Relaxed structures: P42/mnm ZnF2(110) on P42/mnm Bi2MgO6(110)

3 cells of ZnF2(110) on 1 of Bi2MgO6(110), with [1-10] along [1-10]; the film is strained by +3.9% and +3.0% in the plane and −2.0% along its normal. The learned potential PET-MAD placed the film on the substrate, for up to three pairs of terminations. DFT then relaxed up to 6 Å on each side of the interface, with the rest of the substrate held and the rest of the film rigid, and the same atoms of each slab alone.

The interface (28 Bi, 72 F, 14 Mg, 84 O and 36 Zn atoms), relaxed in r2SCAN+rVV10:
234
Lattice="6.825 0 0 0 9.7636 0 0 0 56" pbc="T T F"
O 3.411 0 6.644
O 3.395 3.241 6.749
O 3.41 6.523 6.745
O 1.311 4.885 7.815
O 5.515 4.88 7.822
O 1.261 1.596 7.934
Bi 3.416 1.639 7.928
O 5.57 1.603 7.91
Mg 3.411 4.882 7.927
Bi 3.414 8.125 7.928
O 1.259 8.166 7.929
O 5.568 8.167 7.924
Mg 0 0.001 8.202
Bi 0.006 3.227 8.178
Bi 6.824 6.538 8.176
O 3.42 9.762 9.327
O 3.411 3.244 9.383
O 3.414 6.515 9.381
O 6.821 0 10.18
O 6.822 3.287 10.204
O 6.823 6.475 10.203
Mg 3.412 9.762 11.444
Bi 0 1.624 11.546
O 2.086 1.603 11.482
O 4.739 1.604 11.483
Bi 3.412 3.255 11.477
O 2.055 4.881 11.502
O 4.766 4.881 11.504
Mg 6.822 4.881 11.544
Bi 3.41 6.508 11.475
Bi 0 8.14 11.546
O 2.085 8.159 11.484
O 4.739 8.157 11.486
O 0 0 12.848
O 0 3.273 12.809
O 0 6.491 12.809
O 3.413 0 13.56
O 3.413 3.273 13.6
O 3.413 6.491 13.6
Mg 0 0 14.91
O 1.311 1.609 14.91
Bi 3.413 1.628 14.91
O 5.514 1.609 14.91
Bi 0 3.253 14.91
O 1.35 4.882 14.91
Mg 3.413 4.882 14.91
O 5.475 4.882 14.91
Bi 0 6.51 14.91
Bi 3.413 8.135 14.91
O 1.311 8.155 14.91
O 5.514 8.155 14.91
O 3.413 3.273 16.221
O 3.413 6.491 16.221
O 3.413 0 16.26
O 0 0 16.973
O 0 3.273 17.012
O 0 6.491 17.012
Mg 3.413 0 18.323
Bi 0 1.628 18.323
O 2.102 1.609 18.323
O 4.723 1.609 18.323
Bi 3.413 3.253 18.323
Mg 0 4.882 18.323
O 2.062 4.882 18.323
O 4.763 4.882 18.323
Bi 3.413 6.51 18.323
Bi 0 8.135 18.323
O 2.102 8.155 18.323
O 4.723 8.155 18.323
O 0 3.273 19.633
O 0 6.491 19.633
O 0 0 19.673
O 3.413 0 20.385
O 3.413 3.273 20.425
O 3.413 6.491 20.425
Mg 0 0 21.735
O 1.311 1.609 21.735
Bi 3.413 1.628 21.735
O 5.514 1.609 21.735
Bi 0 3.253 21.735
O 1.35 4.882 21.735
Mg 3.413 4.882 21.735
O 5.475 4.882 21.735
Bi 0 6.51 21.735
Bi 3.413 8.135 21.735
O 1.311 8.155 21.735
O 5.514 8.155 21.735
O 3.413 3.273 23.046
O 3.413 6.491 23.046
O 3.413 0 23.085
O 0 0 23.798
O 0 3.273 23.837
O 0 6.491 23.837
Bi 0.002 1.622 25.133
Mg 0.002 4.882 25.109
O 2.067 4.882 25.14
O 4.762 4.882 25.137
Bi 0.002 8.143 25.133
Mg 3.414 0 25.19
O 2.097 1.611 25.156
O 4.731 1.61 25.155
Bi 3.415 3.256 25.157
Bi 3.415 6.508 25.157
O 2.097 8.154 25.156
O 4.731 8.154 25.155
O 0.002 3.284 26.424
O 0.002 6.481 26.424
O 0.002 0.001 26.497
O 3.418 3.271 27.245
O 3.418 6.495 27.246
O 3.418 0.001 27.303
Bi 0.006 3.251 28.485
Bi 0.006 6.516 28.486
Mg 0.006 0.001 28.605
O 1.298 1.633 28.59
O 5.539 1.633 28.592
Bi 3.418 1.671 28.638
O 1.334 4.883 28.61
Mg 3.418 4.883 28.637
O 5.503 4.883 28.615
O 1.298 8.133 28.589
Bi 3.418 8.096 28.637
O 5.539 8.133 28.592
O 3.418 3.266 29.896
O 3.419 6.502 29.896
O 3.418 0.002 29.954
F 0.011 0.001 30.614
F 0.011 3.265 30.655
F 0.009 6.501 30.655
Zn 3.424 3.257 31.826
Zn 3.423 6.513 31.826
Zn 3.424 0.003 31.903
Zn 0.012 1.579 31.927
F 2.047 1.617 31.935
F 4.801 1.616 31.935
F 2.038 4.883 31.944
F 4.809 4.886 31.941
Zn 0.011 8.188 31.927
F 2.046 8.153 31.934
F 4.801 8.152 31.931
Zn 0.011 4.884 32.037
F 0.011 0.003 33.192
F 0.013 3.22 33.165
F 0.011 6.548 33.165
F 3.426 3.256 33.825
F 3.429 6.516 33.825
F 3.429 0.005 33.868
Zn 0.017 0.004 35.145
F 1.359 1.633 35.13
Zn 3.429 1.639 35.113
F 5.497 1.631 35.133
Zn 0.016 3.25 35.135
F 1.354 4.884 35.101
Zn 3.429 4.886 35.083
F 5.502 4.886 35.103
Zn 0.017 6.521 35.135
F 1.359 8.139 35.134
Zn 3.429 8.133 35.112
F 5.498 8.138 35.135
F 3.43 0.005 36.382
F 3.43 3.259 36.382
F 3.43 6.514 36.382
F 0.019 0.006 37.094
F 0.019 3.26 37.094
F 0.019 6.515 37.094
Zn 3.425 0.002 38.361
Zn 0.012 1.634 38.36
F 2.085 1.619 38.358
F 4.766 1.639 38.363
Zn 3.425 3.257 38.361
Zn 0.012 4.888 38.36
F 2.085 4.874 38.358
F 4.766 4.894 38.363
Zn 3.425 6.511 38.361
Zn 0.012 8.143 38.36
F 2.085 8.128 38.358
F 4.766 8.148 38.363
F 0.018 0.005 39.627
F 0.018 3.259 39.627
F 0.018 6.514 39.627
F 3.431 0.006 40.339
F 3.431 3.26 40.339
F 3.431 6.515 40.339
Zn 0.013 0.002 41.606
F 1.354 1.639 41.608
Zn 3.424 1.634 41.605
F 5.497 1.619 41.603
Zn 0.013 3.257 41.606
F 1.354 4.894 41.608
Zn 3.424 4.888 41.605
F 5.497 4.874 41.603
Zn 0.013 6.511 41.606
F 1.354 8.148 41.608
Zn 3.424 8.143 41.605
F 5.497 8.128 41.603
F 3.43 0.005 42.871
F 3.43 3.259 42.871
F 3.43 6.514 42.871
F 0.019 0.006 43.584
F 0.019 3.26 43.584
F 0.019 6.515 43.584
Zn 0.019 1.632 44.814
F 2.084 1.633 44.839
F 4.782 1.632 44.84
Zn 0.019 4.887 44.814
F 2.084 4.887 44.839
F 4.782 4.887 44.84
Zn 0.019 8.141 44.814
F 2.084 8.142 44.839
F 4.782 8.141 44.84
Zn 3.431 0.005 44.875
Zn 3.431 3.26 44.875
Zn 3.431 6.514 44.875
F 0.021 0.003 46.087
F 0.021 3.257 46.087
F 0.021 6.512 46.087
F 3.434 0.004 46.842
F 3.434 3.259 46.842
F 3.434 6.513 46.842
Zn 0.022 0.005 48.041
Zn 0.022 3.259 48.041
Zn 0.022 6.514 48.041
F 1.26 1.63 48.229
Zn 3.435 1.628 48.25
F 5.609 1.632 48.226
F 1.26 4.885 48.229
Zn 3.435 4.883 48.25
F 5.609 4.886 48.226
F 1.26 8.139 48.229
Zn 3.435 8.137 48.25
F 5.609 8.141 48.226
F 3.435 0 49.33
F 3.435 3.254 49.33
F 3.435 6.509 49.33

The strained slab of P42/mnm ZnF2(110) alone (72 F and 36 Zn atoms), relaxed in r2SCAN+rVV10:
108
Lattice="6.825 0 0 0 9.7636 0 0 0 32" pbc="T T F"
F 0.026 0.005 6.669
F 0.026 3.26 6.668
F 0.026 6.514 6.669
Zn 0.025 1.633 7.74
Zn 0.025 4.887 7.739
Zn 0.025 8.142 7.739
F 2.196 1.635 7.76
F 4.679 1.635 7.759
F 2.195 4.889 7.76
F 4.68 4.889 7.758
F 2.196 8.143 7.76
F 4.678 8.143 7.759
Zn 3.437 0.007 7.954
Zn 3.437 3.262 7.954
Zn 3.438 6.516 7.954
F 0.023 0.009 9.152
F 0.023 3.264 9.152
F 0.023 6.517 9.151
F 3.437 0.009 9.896
F 3.437 3.263 9.896
F 3.438 6.518 9.896
Zn 0.024 0.009 11.111
F 1.378 1.637 11.143
F 5.496 1.637 11.146
Zn 0.024 3.264 11.111
F 1.379 4.891 11.143
F 5.495 4.891 11.145
Zn 0.025 6.518 11.111
F 1.378 8.146 11.143
F 5.496 8.145 11.146
Zn 3.437 1.636 11.176
Zn 3.437 4.891 11.176
Zn 3.437 8.145 11.176
F 3.436 0.009 12.399
F 3.436 3.264 12.399
F 3.436 6.518 12.399
F 0.025 0.01 13.111
F 0.025 3.265 13.111
F 0.025 6.519 13.111
Zn 3.431 0.007 14.378
Zn 0.018 1.638 14.377
F 2.091 1.624 14.375
F 4.772 1.643 14.38
Zn 3.431 3.261 14.378
Zn 0.018 4.893 14.377
F 2.091 4.878 14.375
F 4.772 4.898 14.38
Zn 3.431 6.516 14.378
Zn 0.018 8.147 14.377
F 2.091 8.133 14.375
F 4.772 8.152 14.38
F 0.023 0.009 15.644
F 0.023 3.264 15.644
F 0.023 6.518 15.644
F 3.437 0.01 16.356
F 3.437 3.265 16.356
F 3.437 6.519 16.356
Zn 0.018 0.007 17.623
F 1.36 1.643 17.625
Zn 3.43 1.638 17.622
F 5.503 1.624 17.62
Zn 0.018 3.261 17.623
F 1.36 4.898 17.625
Zn 3.43 4.893 17.622
F 5.503 4.878 17.62
Zn 0.018 6.516 17.623
Zn 3.43 8.147 17.622
F 5.503 8.133 17.62
F 1.36 8.152 17.625
F 3.436 0.009 18.888
F 3.436 3.264 18.888
F 3.436 6.518 18.888
F 0.025 0.01 19.601
F 0.025 3.265 19.601
F 0.025 6.519 19.601
Zn 0.025 1.637 20.831
Zn 0.025 4.891 20.831
Zn 0.025 8.146 20.831
Zn 3.437 0.009 20.892
F 2.09 1.637 20.857
F 4.787 1.637 20.857
Zn 3.437 3.264 20.892
F 2.09 4.892 20.857
F 4.787 4.891 20.857
Zn 3.437 6.519 20.892
F 2.09 8.146 20.857
F 4.787 8.146 20.857
F 0.027 0.007 22.104
F 0.027 3.262 22.104
F 0.027 6.516 22.104
F 3.439 0.009 22.859
F 3.439 3.263 22.859
F 3.439 6.518 22.859
Zn 0.028 0.009 24.058
Zn 0.028 3.264 24.058
Zn 0.028 6.518 24.058
F 1.266 1.635 24.246
F 5.615 1.636 24.243
F 1.266 4.889 24.246
F 5.615 4.891 24.243
F 1.266 8.144 24.246
F 5.615 8.145 24.243
Zn 3.44 1.633 24.267
Zn 3.44 4.887 24.267
Zn 3.44 8.142 24.267
F 3.44 0.004 25.346
F 3.44 3.259 25.346
F 3.44 6.513 25.346
